Relaxed structures from a DFT study of interstitial F in amorphous InGaZnO4 of low density (5.53 g/cm³)

They can include metastable forms and reference structures, such as a clean host or a free molecule. Learned potentials proposed many of the starting structures, and made any amorphous part.

A periodic cell (FGa24In24O96Zn24, charge -1), relaxed in r2SCAN:
169
Lattice="13.19 0 0 0 13.19 0 0 0 13.19" pbc="T T T"
O 1.653 3.696 0.002
O 5.924 11.114 0.133
In 8.036 4.746 0.167
Zn 8.523 7.681 0.18
O 5.717 0.885 0.273
In 11.404 4.712 0.356
Ga 3.175 7.238 0.447
O 11.331 11.692 0.356
Zn 12.083 7.943 0.517
O 0.345 0.751 0.56
Zn 9.447 12.569 0.631
O 9.909 1.257 0.723
O 4.419 3.752 0.667
O 10.039 8.783 0.666
Ga 5.844 9.392 0.659
O 4.682 8.011 1.183
O 7.412 3.052 1.308
Zn 11.762 1.248 1.442
O 7.715 6.436 1.559
O 0.722 11.18 1.611
Zn 1.419 4.517 1.733
O 9.787 4.689 1.705
O 2.297 6.331 1.758
O 3.369 12.761 1.763
O 12.75 4.755 2.01
Ga 12.121 11.313 1.982
Zn 1.476 13.025 1.954
In 6.48 1.28 2.145
O 8.759 11.516 2.073
O 12.907 7.85 2.23
O 6.815 9.139 2.311
In 9.205 2.713 2.44
Ga 4.235 3.763 2.484
In 9.119 9.549 2.497
In 5.988 7.055 2.647
O 11.645 12.854 2.928
O 11.264 2.475 2.978
Ga 1.229 7.148 3.006
O 2.527 3.705 3.073
O 5.314 5.12 3.112
O 11.181 10.219 3.14
O 6.079 12.684 3.19
O 8.22 1.142 3.317
O 5.149 2.385 3.333
Ga 4.288 12.37 3.275
In 9.155 5.952 3.351
Ga 12.002 4.103 3.542
O 9.77 7.904 3.531
O 0.954 0.838 3.553
Zn 11.678 8.367 3.62
O 4.399 10.632 3.828
Ga 6.067 9.892 3.879
In 8.074 12.371 3.854
Zn 12.302 1.125 4.081
O 8.407 3.992 4.135
O 2.088 8.393 4.062
Ga 6.616 4.512 4.323
O 10.934 5.303 4.403
O 7.172 6.374 4.388
O 0.892 5.95 4.469
Zn 11.086 11.679 4.502
O 5.326 8.319 4.59
O 7.622 10.427 4.631
O 3.654 0.157 4.704
Zn 1.659 4.138 4.713
Zn 3.448 9.341 4.949
Ga 1.964 0.869 5.016
O 13.043 3.368 4.953
In 4.762 1.952 5.338
O 12.514 8.115 5.368
O 9.411 12.106 5.474
Zn 12.14 6.182 5.621
Zn 1.274 7.58 5.601
O 2.545 2.55 5.821
O 5.843 3.682 5.755
Ga 6.435 7.418 5.799
O 11.645 1.158 5.871
O 12.069 11.128 6.009
Zn 9.109 3.803 6.121
O 1.664 12.962 6.436
Ga 12.24 2.779 6.54
O 7.843 8.289 6.597
O 3.019 10.178 6.691
O 8.104 5.321 6.848
In 8.255 10.475 6.771
In 10.005 0.331 6.918
O 8.767 2.022 6.937
In 11.778 9.233 6.901
O 4.968 0.712 6.961
O 5.391 6.57 7.012
In 3.61 12.274 7.024
O 10.88 3.846 7.138
O 10.682 6.817 7.1
Zn 6.249 4.836 7.299
O 13.112 5.62 7.379
Ga 8.845 6.917 7.403
O 1.803 7.661 7.381
O 6.408 11.205 7.426
In 0.015 12.123 7.401
Ga 2.034 2.821 7.646
O 9.963 9.614 7.782
O 0.255 2.384 7.907
Ga 11.413 5.375 8.05
Ga 2.024 9.36 8.047
O 2.418 4.543 8.095
O 0.209 10.025 8.093
O 8.862 12.328 8.286
Ga 1.46 6.12 8.385
O 11.557 13.174 8.393
Zn 5.045 1.898 8.531
Zn 6.927 12.702 8.529
O 3.097 1.831 8.778
O 5.486 3.856 8.82
Zn 5.015 7.278 8.768
In 8.261 2.297 8.916
Zn 5.424 10.461 8.976
O 3.846 11.542 8.952
O 1.095 12.672 9.134
O 8.913 7.264 9.219
O 6.592 1.178 9.318
O 3.256 6.663 9.435
O 8.269 4.233 9.54
Zn 3.824 4.769 9.469
Ga 9.995 8.846 9.493
In 12.985 1.039 9.579
O 5.841 8.788 9.568
O 11.732 8.163 9.801
O 11.273 5.287 9.865
O 1.965 9.211 9.931
In 10.082 12.531 10.048
O 6.026 6.229 10.132
Ga 6.59 4.538 10.233
O 0.825 6.496 10.189
O 9.414 1.333 10.286
In 13.025 9.845 10.272
O 11.108 10.723 10.271
F 6.578 11.552 10.341
In 2.532 11.853 10.516
Ga 2.873 1.893 10.605
Zn 9.47 5.309 10.635
Ga 12.248 6.619 10.707
In 7.326 7.796 10.671
O 1.046 2.047 10.943
Ga 2.341 7.459 10.864
O 8.96 9.268 10.941
O 3.688 3.497 10.996
O 11.712 0.543 11.205
O 3.416 0.392 11.437
O 0.652 11.432 11.485
O 6.659 3.953 11.934
O 8.441 6.367 11.946
In 10.304 2.039 11.982
Zn 7.406 10.822 11.965
O 9.072 11.841 12.023
O 9.777 4.039 12.225
O 3.309 6.118 12.181
In 10.475 10.148 12.252
O 12.569 9.298 12.411
O 3.176 10.993 12.371
Zn 12.682 12.624 12.441
O 11.932 6.414 12.506
Ga 3.267 4.335 12.561
O 2.11 8.301 12.573
O 7.05 8.807 12.607
Ga 0.592 2.302 12.706
Zn 5.81 2.646 12.899
O 12.061 2.82 12.99
In 1.359 10.193 13.069
In 4.384 12.534 13.085

A periodic cell (FGa24In24O96Zn24, charge -1), relaxed in HSE06:
169
Lattice="13.19 0 0 0 13.19 0 0 0 13.19" pbc="T T T"
O 1.656 3.692 0.016
In 8.033 4.736 0.164
Zn 8.53 7.673 0.159
O 5.899 11.103 0.152
O 5.716 0.882 0.288
O 11.338 11.675 0.347
In 11.397 4.709 0.362
Ga 3.184 7.249 0.446
Zn 12.096 7.946 0.508
O 0.34 0.758 0.55
O 10.04 8.79 0.644
Zn 9.463 12.551 0.634
O 9.916 1.246 0.717
O 4.414 3.755 0.67
Ga 5.862 9.378 0.662
O 4.708 7.992 1.174
O 7.42 3.046 1.308
Zn 11.76 1.247 1.443
O 7.719 6.426 1.548
O 0.726 11.178 1.583
Zn 1.418 4.551 1.73
O 9.782 4.68 1.704
O 2.284 6.372 1.759
O 3.371 12.751 1.761
Zn 1.476 13.028 1.947
O 12.741 4.745 2.003
Ga 12.132 11.312 1.97
O 8.768 11.506 2.094
In 6.479 1.285 2.151
O 12.902 7.855 2.233
O 6.827 9.131 2.313
In 9.201 2.711 2.442
Ga 4.239 3.768 2.485
In 9.146 9.546 2.465
In 6.006 7.043 2.639
O 11.666 12.854 2.915
O 11.255 2.483 2.974
Ga 1.226 7.175 3.018
O 2.535 3.743 3.071
O 5.33 5.118 3.103
O 11.191 10.225 3.134
O 6.079 12.701 3.2
O 8.227 1.125 3.292
O 5.145 2.385 3.326
In 9.15 5.945 3.335
Ga 4.294 12.368 3.271
Ga 11.995 4.113 3.54
O 9.761 7.899 3.493
O 0.955 0.838 3.555
Zn 11.671 8.366 3.618
O 4.408 10.63 3.817
Ga 6.067 9.875 3.876
In 8.063 12.366 3.857
Zn 12.303 1.14 4.072
O 8.403 3.986 4.129
O 2.053 8.412 4.1
Ga 6.62 4.508 4.323
O 10.924 5.314 4.38
O 7.175 6.367 4.38
O 0.875 5.964 4.458
Zn 11.083 11.694 4.484
O 5.328 8.307 4.576
O 3.649 0.175 4.673
Zn 1.645 4.152 4.705
O 7.586 10.449 4.657
O 13.032 3.372 4.948
Zn 3.429 9.368 4.944
Ga 1.971 0.872 5.008
In 4.746 1.945 5.323
O 12.464 8.13 5.397
O 9.407 12.102 5.469
Zn 1.226 7.559 5.615
O 5.821 3.669 5.734
Zn 12.056 6.206 5.657
O 2.539 2.549 5.819
Ga 6.427 7.408 5.787
O 11.646 1.154 5.865
O 12.082 11.197 6.009
Zn 9.098 3.779 6.139
O 1.67 12.963 6.426
Ga 12.245 2.767 6.534
O 7.848 8.261 6.577
O 3.014 10.193 6.707
O 8.066 5.284 6.841
In 8.253 10.435 6.758
In 10.023 0.313 6.914
O 4.92 0.709 6.945
In 11.796 9.331 6.882
O 8.792 1.999 6.966
O 5.39 6.579 7.012
O 10.889 3.824 7.142
O 10.641 6.74 7.112
In 3.575 12.286 7.067
Zn 6.202 4.825 7.284
O 13.096 5.633 7.395
Ga 8.817 6.87 7.389
O 1.786 7.666 7.388
In 0.03 12.164 7.413
O 6.465 11.182 7.471
Ga 2.039 2.827 7.642
O 9.974 9.592 7.766
O 0.262 2.386 7.901
Ga 2.01 9.363 8.047
O 2.402 4.551 8.093
Ga 11.411 5.341 8.07
O 0.209 10.065 8.092
O 8.918 12.338 8.307
O 11.586 0.013 8.392
Ga 1.447 6.125 8.392
Zn 5.056 1.888 8.519
Zn 6.991 12.677 8.565
O 3.103 1.858 8.786
O 5.477 3.856 8.829
Zn 5.021 7.269 8.785
In 8.286 2.272 8.935
Zn 5.432 10.459 8.992
O 3.839 11.533 8.967
O 1.124 12.717 9.128
O 8.885 7.243 9.195
O 6.609 1.173 9.287
O 3.253 6.663 9.445
O 8.266 4.201 9.547
Zn 3.806 4.761 9.47
Ga 9.994 8.776 9.458
In 13.002 1.06 9.583
O 5.846 8.782 9.584
O 11.736 8.159 9.81
O 11.27 5.284 9.882
O 1.933 9.193 9.921
O 6.046 6.223 10.137
In 10.12 12.544 10.053
Ga 6.591 4.529 10.232
O 0.823 6.488 10.199
O 9.41 1.318 10.324
In 13.024 9.843 10.273
O 11.145 10.761 10.293
F 6.561 11.564 10.368
In 2.537 11.89 10.523
Ga 2.873 1.907 10.609
Zn 9.464 5.274 10.647
Ga 12.25 6.613 10.716
In 7.333 7.795 10.669
Ga 2.335 7.46 10.865
O 9.008 9.223 10.92
O 1.051 2.059 10.951
O 3.679 3.506 11.009
O 11.731 0.567 11.197
O 3.428 0.412 11.439
O 0.662 11.434 11.464
O 6.668 3.941 11.932
O 8.434 6.353 11.942
In 10.311 2.037 11.997
Zn 7.388 10.852 11.999
O 9.075 11.815 12.032
O 9.774 4.026 12.242
O 3.29 6.118 12.196
In 10.479 10.137 12.224
O 12.589 9.297 12.401
O 3.168 11.029 12.362
Zn 12.681 12.619 12.428
O 11.929 6.404 12.513
Ga 3.26 4.339 12.57
O 2.148 8.326 12.565
O 7.069 8.827 12.596
Ga 0.587 2.312 12.709
Zn 5.805 2.649 12.911
O 12.06 2.834 12.981
In 1.368 10.203 13.044
In 4.382 12.541 13.094
